Relaxed point defects in Sc2TaN3 (Pnma)

Each is one defect in a periodic cell, named by the atoms that it adds and removes. Nearby atoms may have rearranged, and its site needn't be the most stable one. Unless it was free, the lattice is the bulk crystal's, which may come from another functional.

One Ta vacancy (N48Sc32Ta15), relaxed in r2SCAN:
95
Lattice="-6.2677 -8.8633 0 6.2677 -8.8633 0 6.2677 0 9.4151" pbc="T T T"
N -0.822 -7.755 0.727
N 2.356 -7.755 0.746
Sc -0.779 -14.403 0.792
Ta 2.353 -14.411 0.819
N -0.831 -12.189 0.755
N 2.371 -12.187 0.776
Ta -3.915 -9.963 0.819
Sc -0.785 -9.975 0.769
Ta 2.355 -9.961 0.811
Sc 5.489 -9.971 0.792
N -3.914 -7.755 0.793
N 5.448 -7.755 0.77
Sc -0.785 -5.536 0.769
Ta 2.355 -5.55 0.811
N -0.831 -3.322 0.755
N 2.371 -3.324 0.776
Sc 0.771 -12.187 2.343
N 0.789 -9.969 2.344
Sc 0.766 -7.755 2.323
Sc 3.876 -7.755 2.348
N 0.789 -5.541 2.344
Sc 0.771 -3.324 2.343
N 0.783 -14.404 2.366
N 3.921 -14.389 2.353
Sc 3.907 -12.186 2.386
N -2.347 -9.985 2.353
N 3.926 -9.967 2.361
N 7.051 -9.97 2.366
Sc -2.344 -7.755 2.361
Sc 7.069 -7.755 2.397
N 3.926 -5.543 2.361
Sc 3.907 -3.324 2.386
N 2.435 -16.619 3.845
Sc 2.319 -14.464 3.942
N -0.75 -12.175 3.946
N 5.518 -12.199 3.946
Sc 2.352 -9.95 3.924
Ta -0.787 -9.931 3.887
Ta 5.489 -9.873 3.913
N -0.762 -7.755 3.937
N 5.459 -7.755 3.894
Ta -0.787 -5.579 3.887
Sc 2.352 -5.561 3.924
Ta 5.489 -5.638 3.913
Sc 2.319 -1.047 3.942
N 2.298 -12.176 3.959
N 2.296 -7.755 3.955
N 2.298 -3.335 3.959
N 6.985 -10.131 5.434
N 6.985 -5.38 5.434
Sc 3.857 -16.619 5.461
N 3.953 -14.411 5.459
Sc 3.924 -12.191 5.482
Ta 7.057 -12.235 5.521
Ta 0.789 -12.14 5.521
N 3.974 -9.962 5.46
N 0.762 -9.942 5.48
Ta 0.778 -7.755 5.526
Sc 3.972 -7.755 5.497
N 0.762 -5.569 5.48
N 3.974 -5.549 5.46
Sc 3.924 -3.32 5.482
N 3.953 -1.1 5.459
Sc 2.337 -14.437 7.001
Sc 2.369 -9.969 7.039
Sc 5.518 -9.934 7.043
Sc 8.605 -9.937 7.001
Sc 5.518 -5.576 7.043
Sc 2.369 -5.541 7.039
N 5.477 -16.619 7.062
Sc 5.488 -14.408 7.092
N 2.343 -12.198 7.052
N 5.487 -12.186 7.052
N 8.61 -12.176 7.052
N 2.35 -7.755 7.072
N 5.487 -3.325 7.052
Sc 5.488 -1.103 7.092
N 5.359 -7.755 7.196
N 8.747 -7.755 7.192
N 3.892 -14.416 8.642
Ta 3.91 -12.186 8.596
Sc 7.053 -12.185 8.627
N 3.899 -9.959 8.639
N 7.102 -9.966 8.642
N 10.16 -9.958 8.642
Ta 3.892 -7.755 8.623
Sc 7.061 -7.755 8.572
Ta 10.232 -7.755 8.603
N 3.899 -5.552 8.639
N 7.102 -5.545 8.642
Ta 3.91 -3.325 8.596
Sc 7.053 -3.326 8.627
N 7.101 -14.401 8.671
N 0.833 -9.973 8.671
Sc 0.789 -7.755 8.651

One N vacancy (N47Sc32Ta16), relaxed in r2SCAN:
95
Lattice="-6.2677 -8.8633 0 6.2677 -8.8633 0 6.2677 0 9.4151" pbc="T T T"
Sc -0.779 -14.407 0.777
Ta 2.359 -14.34 0.81
N -0.833 -12.181 0.752
N 2.382 -12.143 0.762
Ta -3.909 -10.035 0.81
Sc -0.795 -9.957 0.786
Sc 5.489 -9.967 0.777
Ta 2.356 -9.911 0.807
N -0.822 -7.755 0.755
N 2.355 -7.755 0.779
N 5.424 -7.755 0.753
Sc -0.795 -5.554 0.786
Ta 2.356 -5.6 0.807
N 2.382 -3.368 0.762
N -0.833 -3.33 0.752
N 0.791 -14.398 2.348
Sc 0.77 -12.194 2.328
Sc 0.762 -7.755 2.327
Sc 0.77 -3.317 2.328
N 0.791 -1.112 2.348
N 3.915 -14.391 2.353
Sc 3.904 -12.189 2.378
N -2.353 -9.983 2.353
N 0.781 -9.975 2.359
N 3.924 -9.971 2.354
Sc -2.356 -7.755 2.39
Sc 3.901 -7.755 2.38
Sc 7.003 -7.755 2.36
N 0.781 -5.535 2.359
N 3.924 -5.54 2.354
Sc 3.904 -3.322 2.378
Sc 2.347 -14.403 3.918
N -0.748 -12.184 3.945
N 5.519 -12.19 3.945
Sc 2.344 -9.966 3.932
Ta -0.809 -9.947 3.877
Ta 5.5 -9.934 3.875
N -0.773 -7.755 3.927
N 5.497 -7.755 3.929
Ta -0.809 -5.564 3.877
Ta 5.5 -5.576 3.875
Sc 2.344 -5.544 3.932
Sc 2.347 -1.108 3.918
N 2.297 -16.619 3.971
N 2.306 -12.182 3.955
N 2.302 -7.755 3.955
N 2.306 -3.329 3.955
Sc 3.922 -16.619 5.495
N 3.966 -14.398 5.457
Ta 0.803 -12.177 5.526
Sc 3.93 -12.18 5.487
Ta 7.07 -12.197 5.526
N 0.755 -9.974 5.477
N 3.964 -9.969 5.46
N 7.025 -9.979 5.479
Ta 0.791 -7.755 5.538
Sc 3.919 -7.755 5.497
Ta 7.064 -7.755 5.497
N 0.755 -5.536 5.477
N 3.964 -5.542 5.46
N 7.025 -5.532 5.479
Sc 3.93 -3.331 5.487
N 3.966 -1.113 5.457
Sc 2.366 -14.406 7.034
Sc 8.633 -9.968 7.034
N 2.338 -7.755 7.049
N 5.489 -7.755 7.047
N 5.487 -16.619 7.076
Sc 5.501 -14.405 7.093
N 2.35 -12.183 7.059
N 5.483 -12.182 7.06
Sc 2.357 -9.966 7.052
Sc 5.49 -9.967 7.09
N 8.617 -7.755 7.067
Sc 2.357 -5.544 7.052
Sc 5.49 -5.544 7.09
N 2.35 -3.328 7.059
N 5.483 -3.329 7.06
Sc 5.501 -1.106 7.093
N 3.891 -14.381 8.647
Sc 7.055 -12.183 8.637
Ta 3.908 -12.136 8.606
N 3.904 -9.97 8.635
N 10.158 -9.993 8.647
Sc 0.78 -7.755 8.633
Ta 3.889 -7.755 8.628
Sc 7.036 -7.755 8.63
Ta 10.192 -7.755 8.618
N 3.904 -5.541 8.635
Ta 3.908 -3.375 8.606
Sc 7.055 -3.328 8.637
N 7.09 -14.391 8.66
N 0.822 -9.984 8.66
N 7.099 -9.963 8.659
N 7.099 -5.548 8.659
